Relaxed structures: amorphous Zr34Al25Cu22Hf19

A learned potential made each cell by melting and quenching, and DFT then relaxed it at 0 K.

A cell of the glass, with its volume free (Al24Cu22Hf19Zr34), relaxed in r2SCAN:
99
Lattice="12.2868 0 0 0 12.2868 0 0 0 12.2868" pbc="T T T"
Cu 6.558 2.066 0.082
Zr 10.595 7.627 0.077
Hf 0.316 5.331 0.297
Zr 1.537 8.052 0.525
Cu 2.51 3.486 0.672
Zr 7.68 6.612 0.727
Al 4.343 7.707 0.74
Cu 1.876 1.011 0.926
Zr 3.576 10.855 0.886
Al 6.296 12.041 1.004
Hf 5.365 4.668 1.073
Zr 11.504 2.677 1.154
Al 8.024 3.558 1.242
Cu 11.412 9.991 1.214
Zr 9.38 0.192 1.549
Cu 9.025 9.482 1.64
Zr 4.335 1.783 1.761
Hf 6.313 9.35 1.887
Al 10.023 5.381 2.341
Hf 2.671 5.822 2.387
Al 1.201 10.25 2.506
Al 0.027 0.286 2.674
Cu 0.093 4.883 2.929
Zr 12.128 7.588 2.85
Cu 9.492 2.95 2.979
Hf 5.638 6.746 3.116
Cu 2.496 0.067 3.16
Zr 6.972 1.646 3.302
Hf 1.776 2.735 3.262
Hf 3.469 8.785 3.335
Al 8.36 7.837 3.389
Al 7.997 10.88 3.533
Al 4.465 3.996 3.746
Zr 5.222 11.583 3.711
Zr 10.812 10.16 3.882
Zr 7.514 4.643 4.03
Zr 10.112 0.766 4.317
Hf 11.314 3.596 4.908
Al 1.127 9.065 4.915
Zr 5.948 9.18 5.148
Hf 3.992 1.561 5.226
Zr 0.934 6.254 5.191
Zr 10.09 6.512 5.194
Al 2.727 11.155 5.203
Cu 8.624 2.525 5.287
Hf 3.982 6.536 5.426
Hf 0.658 0.996 5.484
Al 8.853 9.131 5.831
Zr 7.643 11.781 6.107
Hf 2.194 3.742 6.194
Al 5.176 4.068 6.284
Zr 6.989 6.546 6.388
Cu 0.617 10.766 6.606
Al 10.503 11.25 6.578
Al 8.975 4.39 6.786
Al 4.823 11.528 6.768
Zr 11.623 8.436 7.016
Zr 6.962 2.02 7.125
Zr 2.967 8.974 7.076
Zr 10.518 1.814 7.368
Zr 11.719 5.048 7.48
Cu 1.92 6.518 7.625
Cu 9.09 7.604 7.762
Hf 2.166 0.055 7.969
Cu 0.796 2.382 8.119
Cu 6.81 4.347 8.204
Zr 5.733 8.917 8.291
Zr 4.121 2.314 8.409
Zr 4.373 5.833 8.458
Zr 8.498 10.181 8.56
Cu 8.679 0.524 8.894
Cu 1.031 9.715 8.87
Al 6.257 11.994 8.899
Cu 7.125 6.616 9.039
Cu 8.947 3.227 9.06
Al 1.889 4.387 9.073
Cu 4.028 10.912 9.171
Hf 11.498 11.838 9.226
Zr 9.747 5.867 9.555
Al 10.597 8.724 9.597
Cu 6.599 2.053 9.823
Zr 0.548 6.967 9.898
Hf 11.614 3.489 10.228
Zr 3.243 8.588 10.29
Al 8.184 8.139 10.601
Hf 1.811 1.986 10.705
Al 2.022 11.351 10.684
Zr 7.028 4.422 10.879
Al 5.587 6.986 10.873
Cu 7.339 0.037 11.102
Hf 4.499 0.605 11.059
Cu 4.46 3.26 11.113
Hf 9.376 1.683 11.188
Al 0.042 9.677 11.151
Zr 6.033 9.912 11.161
Hf 3.059 5.597 11.398
Zr 9.451 10.651 11.436
Zr 11.923 0.032 12.119
Al 9.821 4.663 12.061

A cell of the glass, with its volume free (Al26Cu22Hf19Zr34), relaxed in r2SCAN:
101
Lattice="12.3186 0 0 0 12.3186 0 0 0 12.3186" pbc="T T T"
Zr 11.875 5.948 0.018
Al 2.426 5.535 0.115
Hf 6.754 11.669 0.095
Al 4.367 1.407 0.375
Zr 2.258 8.451 0.455
Cu 4.973 8.973 0.744
Zr 1.863 2.736 0.783
Zr 9.88 3.893 0.84
Cu 0.4 10.424 0.788
Hf 9.12 7.335 1.107
Al 11.522 1.362 1.349
Zr 10.043 10.928 1.268
Cu 7.406 9.304 1.511
Hf 5.05 4.172 1.578
Cu 6.336 6.89 1.637
Cu 11.477 8.368 1.717
Hf 4.359 11.454 1.989
Cu 3.835 6.964 2.15
Cu 6.003 1.477 2.182
Al 0.049 4.217 2.22
Hf 8.591 1.357 2.262
Zr 1.468 0.109 2.537
Al 0.916 6.952 2.613
Cu 2.999 9.337 2.882
Al 7.33 11.261 2.892
Zr 7.864 4.475 3.001
Hf 2.601 4.67 3.018
Al 3.714 1.872 3.245
Hf 10.504 5.98 3.292
Zr 5.604 8.964 3.468
Cu 7.811 7.182 3.558
Zr 9.46 9.423 3.592
Hf 0.487 9.858 3.592
Zr 10.563 2.812 3.753
Al 11.123 12.163 3.787
Al 5.21 5.833 4.042
Cu 5.683 3.24 4.179
Zr 1.133 2.234 4.59
Cu 11.804 7.807 4.649
Zr 5.967 0.475 4.709
Cu 8.828 12.284 4.718
Hf 2.623 7.383 4.823
Zr 3.179 11.458 4.847
Al 8.079 2.468 5.113
Hf 0.56 5.111 5.142
Cu 6.353 7.48 5.495
Hf 3.424 3.833 5.69
Zr 9.048 7.386 5.917
Zr 7.483 10.111 5.923
Cu 1.274 9.529 6.113
Hf 10.606 10.183 6.148
Al 10.533 1.24 6.17
Zr 10.149 4.314 6.248
Hf 0.609 11.994 6.317
Zr 6.802 4.819 6.432
Zr 4.459 9.248 6.477
Al 5.528 2.216 6.833
Al 2.962 1.228 7.022
Zr 4.449 6.408 7.099
Zr 11.858 7.267 7.148
Al 5.169 11.869 7.182
Zr 7.808 0.53 7.309
Zr 0.553 2.744 7.609
Cu 8.251 3.125 7.702
Al 1.713 5.487 7.827
Al 2.262 8.148 7.757
Al 6.842 7.953 7.923
Cu 8.873 6.016 8.266
Cu 10.387 2.25 8.44
Al 0.031 9.796 8.418
Zr 3.774 3.648 8.509
Zr 2.866 10.966 8.472
Zr 9.503 8.777 8.652
Zr 10.351 11.923 8.685
Al 6.428 2.966 9.227
Zr 11.366 5.117 9.172
Al 0.7 0.185 9.275
Hf 6.643 10.612 9.278
Hf 6.447 5.747 9.585
Zr 4.446 8.418 9.631
Zr 4.863 0.768 9.872
Cu 3.453 6.007 9.869
Cu 2.223 1.979 10.021
Hf 1.102 7.203 10.092
Hf 8.092 0.818 10.162
Zr 9.051 3.717 10.199
Cu 1.503 4.371 10.306
Al 1.444 9.957 10.631
Al 9.348 6.529 10.721
Zr 11.859 2.346 10.858
Al 8.992 10.529 10.96
Zr 4.338 3.736 11.148
Zr 7.115 8.353 11.272
Cu 11.369 11.786 11.309
Hf 11.212 8.802 11.374
Al 4.169 10.667 11.376
Zr 1.786 0.07 11.887
Al 4.811 6.635 11.971
Cu 9.578 1.125 12.138
Hf 6.949 2.55 12.122
Al 7.31 5.331 12.284

A cell of the glass, with its volume free (Al24Cu22Hf19Zr34), relaxed in r2SCAN:
99
Lattice="12.2707 0 0 0 12.2707 0 0 0 12.2707" pbc="T T T"
Cu 8.291 5.534 0.091
Al 6.752 0.185 0.158
Cu 3.686 7.497 0.237
Cu 4.253 11.994 0.186
Zr 3.785 4.733 0.274
Zr 11.991 0.503 0.485
Zr 10.862 6.125 0.452
Al 10.734 3.243 0.575
Hf 7.637 9.821 0.923
Cu 9.103 1.089 0.952
Zr 4.832 2 1.36
Cu 6.253 4.725 1.421
Cu 9.833 8.46 1.485
Hf 1.445 2.747 1.711
Al 0.252 8.069 1.666
Al 10.065 11.199 1.711
Al 2.427 12.24 1.69
Cu 0.551 10.505 1.823
Cu 5.515 8.587 1.897
Zr 2.88 9.173 2.08
Zr 7.64 7 2.279
Hf 1.744 5.795 2.427
Cu 7.38 2.703 2.48
Al 9.102 4.552 2.514
Zr 5.254 11.26 2.602
Cu 11.71 4.455 2.695
Al 4.605 6.464 2.673
Hf 7.752 0.216 2.967
Hf 10.541 1.871 3.084
Al 3.722 3.853 3.202
Al 10.648 6.811 3.21
Cu 11.013 9.604 3.181
Cu 2.955 1.406 3.585
Al 8.293 9.646 3.665
Zr 0.607 0.107 3.951
Hf 6.431 4.67 4.206
Al 0.864 9.319 4.249
Cu 2.872 7.786 4.297
Al 10.124 11.569 4.532
Zr 5.336 1.748 4.618
Cu 8.533 3.072 4.592
Zr 3.299 10.881 4.563
Zr 5.71 8.295 4.747
Zr 1.132 3.478 4.869
Al 10.602 4.384 4.965
Zr 8.556 6.434 5.113
Cu 6.291 11.32 5.091
Zr 0.418 6.531 5.195
Zr 3.692 5.562 5.491
Zr 10.417 8.771 5.57
Zr 11.077 1.65 5.911
Zr 8.042 0.953 6.082
Hf 2.806 0.887 6.29
Al 7.811 9.578 6.465
Hf 2.304 8.806 6.725
Zr 0.183 11.032 6.802
Al 6.402 6.022 6.926
Cu 9.725 11.323 6.925
Cu 2.577 3.625 7.217
Hf 8.534 3.81 7.199
Zr 4.908 10.321 7.167
Cu 4.448 7.53 7.28
Al 5.537 0.738 7.358
Zr 5.219 3.487 7.502
Al 11.946 7.814 7.545
Zr 11.726 4.592 7.646
Hf 9.274 6.751 7.905
Hf 1.88 6.207 7.977
Zr 0.854 1.692 8.12
Hf 10.069 1.218 8.523
Al 7.558 11.411 8.471
Al 2.483 11.406 8.727
Cu 3.619 1.692 8.79
Hf 6.656 8.261 8.811
Zr 9.974 9.557 8.821
Hf 7.433 1.977 9.371
Al 0.846 9.16 9.378
Zr 4.324 5.964 9.576
Zr 7.026 5.039 9.718
Zr 3.759 8.891 9.697
Zr 2.191 3.989 9.934
Al 11.349 6.925 9.906
Zr 11.994 11.82 9.979
Zr 5.046 11.937 9.985
Zr 9.857 4.322 10.054
Al 12.091 2.518 10.598
Al 5.016 2.97 10.597
Cu 6.93 10.032 10.625
Hf 8.86 7.861 10.996
Cu 9.855 1.735 11.056
Hf 9.138 11.525 11.059
Zr 2.378 1.427 11.273
Hf 1.543 6.933 11.359
Zr 2.099 10.544 11.578
Hf 6.118 7.144 11.774
Zr 11.353 9.493 11.763
Al 4.912 9.758 12.136
Hf 7.685 3.081 12.165
Cu 0.661 4.429 12.15

A cell of the glass, with its volume free (Al26Cu22Hf19Zr34), relaxed in r2SCAN:
101
Lattice="12.373 0 0 0 12.373 0 0 0 12.373" pbc="T T T"
Cu 5.347 2.498 0.105
Zr 10.351 6.186 0.2
Cu 3.487 0.508 0.278
Zr 7.163 4.667 0.299
Zr 0.055 3.771 0.459
Al 1.31 6.474 0.451
Al 4.022 8.164 0.571
Cu 9.663 3.438 0.715
Zr 3.765 4.953 0.695
Al 5.912 11.989 0.715
Al 7.666 1.752 1.078
Cu 1.709 8.788 1.06
Al 9.783 8.827 1.142
Zr 6.905 9.295 1.201
Zr 12 10.928 1.198
Cu 2.434 2.689 1.582
Cu 5.759 6.756 1.628
Zr 8.931 11.595 1.924
Zr 3.936 10.52 2.207
Al 8.395 6.687 2.27
Cu 6.077 3.565 2.392
Zr 4.599 1.434 2.479
Zr 10.926 1.368 2.561
Cu 11.198 4.687 2.612
Zr 11.717 7.42 2.76
Hf 1.606 0.12 2.86
Hf 8.756 3.852 2.993
Al 1.311 5.11 2.982
Hf 3.215 7.172 3.021
Cu 0.678 2.766 3.209
Al 1.308 9.631 3.31
Hf 6.641 11.356 3.532
Cu 7.649 1.479 3.556
Al 3.869 4.258 3.553
Al 5.661 8.506 3.707
Hf 8.634 9.03 3.883
Zr 6.387 5.65 4.063
Zr 11.247 10.831 4.326
Al 4.153 12.138 4.592
Cu 3.379 9.392 4.685
Hf 9.347 6.062 4.888
Hf 2.61 2.052 5.023
Al 12.286 0.973 5.085
Hf 5.736 2.422 5.118
Zr 11.446 3.84 5.146
Zr 1.129 7.417 5.094
Zr 9.396 0.703 5.449
Al 8.335 3.455 5.643
Al 10.784 8.332 5.653
Al 1.972 4.81 5.766
Cu 6.833 0.166 6.005
Zr 4.235 6.946 5.987
Al 7.038 7.742 5.967
Zr 1.957 11.34 6.049
Cu 4.342 4.318 6.062
Zr 5.519 10.14 6.158
Cu 0.33 9.37 6.666
Cu 11.472 6.102 6.788
Zr 8.806 10.145 6.831
Cu 11.164 2.018 7.132
Cu 2.859 8.897 7.134
Cu 1.2 1.745 7.202
Hf 6.626 5.197 7.206
Hf 4.283 0.679 7.27
Hf 11.579 11.732 7.378
Hf 9.085 7.012 7.752
Al 0.337 4.166 7.89
Zr 9.646 3.928 8.049
Hf 1.434 6.89 7.978
Zr 6.781 2.192 8.058
Zr 3.307 3.277 8.22
Al 6.715 11.57 8.348
Al 11.152 8.915 8.55
Al 9.488 0.822 8.801
Al 4.34 5.995 8.817
Hf 6.337 8.297 8.754
Zr 4.065 10.553 8.784
Al 1.251 9.91 8.927
Zr 2.064 0.434 9.322
Cu 9.453 10.726 9.271
Hf 11.388 6.168 9.703
Zr 12.071 2.241 9.794
Zr 7.825 5.543 9.908
Zr 4.908 0.811 10.322
Al 5.223 3.927 10.386
Zr 1.882 4.978 10.359
Zr 2.904 7.917 10.425
Hf 11.786 11.53 10.427
Zr 9.145 8.36 10.52
Zr 7.85 2.477 10.594
Al 10.164 4 10.842
Zr 7.711 11.771 10.986
Al 5.471 6.752 11.261
Al 5.215 10.009 11.295
Cu 2.904 2.644 11.37
Zr 12.214 8.556 11.387
Hf 2.198 10.673 11.625
Cu 9.837 10.571 11.873
Hf 10.232 1.122 12.007
Cu 7.727 7.16 12.291
Hf 0.877 1.012 12.352

A cell of the glass, with its volume free (Al24Cu22Hf19Zr34), relaxed in r2SCAN:
99
Lattice="12.2947 0 0 0 12.2947 0 0 0 12.2947" pbc="T T T"
Zr 5.995 3.189 0.226
Zr 5.483 8.545 0.266
Al 6.046 11.437 0.455
Hf 1.802 0.089 0.793
Zr 12.032 2.799 0.815
Hf 2.056 8.631 0.792
Zr 8.854 11.006 0.763
Hf 1.121 5.461 1.025
Zr 4.041 5.574 0.954
Cu 3.95 10.727 1.31
Cu 7.406 0.982 1.543
Cu 12.134 7.54 1.723
Cu 2.453 2.86 2.016
Zr 10.329 5.201 2.009
Zr 6.784 6.208 2.134
Zr 4.218 0.977 2.432
Al 7.231 9.065 2.36
Hf 11.662 10.776 2.369
Al 8.007 3.444 2.526
Zr 9.846 8.314 2.451
Hf 10.056 1.397 2.769
Zr 4.364 8.47 2.878
Cu 5.987 11.092 2.935
Al 5.438 3.71 3.007
Al 2.369 10.712 3.101
Cu 2.15 6.75 3.16
Cu 3.183 4.626 3.39
Zr 1 0.887 3.498
Hf 0.54 3.817 3.548
Al 0.858 8.662 3.602
Zr 8.751 10.95 4.012
Hf 6.662 1.23 4.165
Al 9.966 3.895 4.486
Hf 8.559 6.606 4.574
Zr 11.65 6.421 4.692
Cu 10.993 12.037 4.823
Zr 4.924 6.138 4.882
Cu 10.921 9.199 4.885
Zr 6.346 8.965 5.078
Zr 4.177 11.667 5.148
Cu 11.502 2.086 5.195
Zr 4.076 2.854 5.306
Al 2.103 5.555 5.42
Hf 0.844 10.814 5.446
Zr 7.131 3.876 5.451
Zr 3.025 8.645 5.686
Cu 1.62 2.183 5.762
Zr 9.129 1.299 6.105
Cu 7.144 11.432 6.116
Al 0.085 4.088 6.298
Al 10.079 7.579 6.795
Al 0.371 8.414 7.008
Al 7.179 6.362 7.107
Cu 5.166 7.769 7.129
Hf 9.509 4.69 7.174
Zr 10.431 10.645 7.214
Zr 6.015 1.583 7.336
Zr 0.182 0.718 7.435
Al 3.153 0.881 7.417
Al 5.05 4.548 7.575
Hf 7.879 9.113 7.803
Hf 5.22 10.514 7.792
Zr 2.773 6.463 8.032
Cu 11.27 2.994 8.092
Hf 2.088 10.624 8.097
Zr 2.269 3.488 8.312
Al 7.945 11.903 8.307
Cu 8.442 2.459 8.388
Zr 12.022 5.893 8.414
Cu 3.629 8.695 8.824
Cu 10.846 8.689 9.078
Cu 4.516 0.11 9.411
Zr 9.101 6.77 9.424
Zr 10.171 1.022 9.561
Hf 5.992 7.499 9.58
Al 11.937 11.03 9.615
Hf 7.059 4.146 9.696
Al 4.625 2.528 9.781
Cu 9.89 4.072 9.931
Hf 0.953 8.211 10.037
Zr 1.74 0.762 10.117
Cu 4.286 4.96 10.128
Al 9.314 10.51 10.16
Al 12.293 3.25 10.266
Al 6.632 10.196 10.389
Al 1.671 5.482 10.468
Zr 6.986 0.927 10.636
Al 3.496 7.308 10.909
Zr 3.69 10.322 10.919
Zr 11.111 6.038 11.494
Cu 1.054 10.53 11.467
Cu 6.136 5.924 11.618
Al 4.217 0.809 11.805
Zr 2.584 3.138 11.762
Zr 8.25 8.054 11.844
Al 8.387 5.179 12.014
Hf 11.123 9.189 12.021
Hf 9.128 2.486 12.147
Hf 11.261 0.14 12.187

A cell of the glass, with its volume free (Al26Cu22Hf19Zr34), relaxed in r2SCAN:
101
Lattice="12.3502 0 0 0 12.3502 0 0 0 12.3502" pbc="T T T"
Al 3.944 0.971 0.21
Hf 4.571 6.338 0.174
Zr 1.036 1.2 0.274
Hf 3.151 3.688 0.345
Cu 10.759 9.835 0.396
Cu 7.276 6.413 0.468
Cu 1.8 6.224 0.651
Al 0.709 10.627 0.796
Hf 9.462 7.689 0.858
Hf 2.982 8.811 0.883
Al 6.327 8.744 1.126
Cu 10.871 12.304 1.126
Cu 0.111 8.145 1.207
Al 6.401 4.335 1.257
Zr 8.337 1.979 1.574
Zr 8.308 11.045 1.592
Cu 5.784 12.187 1.667
Al 11.446 5.712 1.869
Cu 1.148 4.343 2.105
Hf 3.053 11.512 2.086
Hf 11.321 2.762 2.225
Hf 5.174 2.219 2.442
Zr 8.868 5.155 2.75
Al 0.411 12.345 2.874
Zr 2.254 2.169 3.114
Cu 1.325 9.633 3.138
Zr 11.011 9.843 3.051
Hf 3.737 4.809 3.21
Zr 6.128 6.554 3.165
Zr 1.367 6.877 3.267
Cu 3.91 8.03 3.262
Al 8.189 8.405 3.423
Zr 10.01 0.275 3.623
Zr 5.709 10.216 3.602
Al 10.571 7.199 3.905
Cu 4.426 0.211 4.008
Cu 6.717 3.794 3.968
Cu 8.267 10.708 4.282
Zr 7.064 0.806 4.359
Al 9.332 2.889 4.373
Cu 2.205 0.004 4.905
Al 12.305 1.808 5.071
Zr 11.454 4.809 5.063
Zr 2.942 9.642 5.289
Al 1.965 3.905 5.39
Zr 4.502 2.501 5.525
Hf 8.317 6.123 5.544
Hf 12.261 11.168 5.451
Hf 3.068 6.536 5.729
Zr 5.824 8.133 5.727
Al 5.585 5.171 5.84
Hf 0.245 8.153 5.77
Zr 9.56 9.219 5.955
Al 4.653 11.889 6.324
Zr 9.332 0.068 6.427
Al 7.026 10.759 6.437
Zr 7.552 2.929 6.568
Al 10.485 2.682 6.993
Zr 2.468 1.318 7.217
Al 10.603 6.776 7.235
Cu 0.514 3.202 7.308
Cu 12.045 0.698 7.364
Al 0.815 5.736 7.381
Cu 9.471 4.716 7.559
Al 7.627 7.91 7.848
Hf 3.23 4.212 7.934
Al 7.199 5.221 8.072
Zr 2.311 8.236 8.105
Zr 11.253 9.925 8.129
Zr 1.565 11.027 8.062
Zr 5.205 9.739 8.39
Zr 6.51 0.585 8.583
Zr 4.906 6.631 8.628
Cu 5.76 3.26 8.724
Cu 3.97 12.024 8.876
Hf 9.939 0.651 8.971
Zr 8.38 10.386 9.003
Cu 12.058 7.234 9.061
Zr 11.496 4.231 9.424
Al 0.624 1.198 9.616
Hf 8.468 3.127 9.635
Zr 9.125 6.376 9.843
Al 3.805 1.882 10.006
Cu 1.777 3.282 10.103
Zr 2.095 6.052 10.283
Cu 4.294 4.387 10.418
Al 10.288 8.784 10.547
Al 3.825 8.592 10.592
Zr 6.715 8.113 10.68
Hf 0.855 9.055 10.72
Al 6.635 5.054 10.8
Zr 11.391 11.465 10.81
Al 8.249 0.123 11.143
Hf 2.674 11.274 11.088
Hf 11.74 6.529 11.542
Zr 5.682 11.035 11.5
Hf 10.565 1.908 11.586
Zr 6.252 2.212 11.597
Cu 8.409 9.877 11.688
Al 0.253 3.946 12.104
Zr 9.364 4.541 12.283
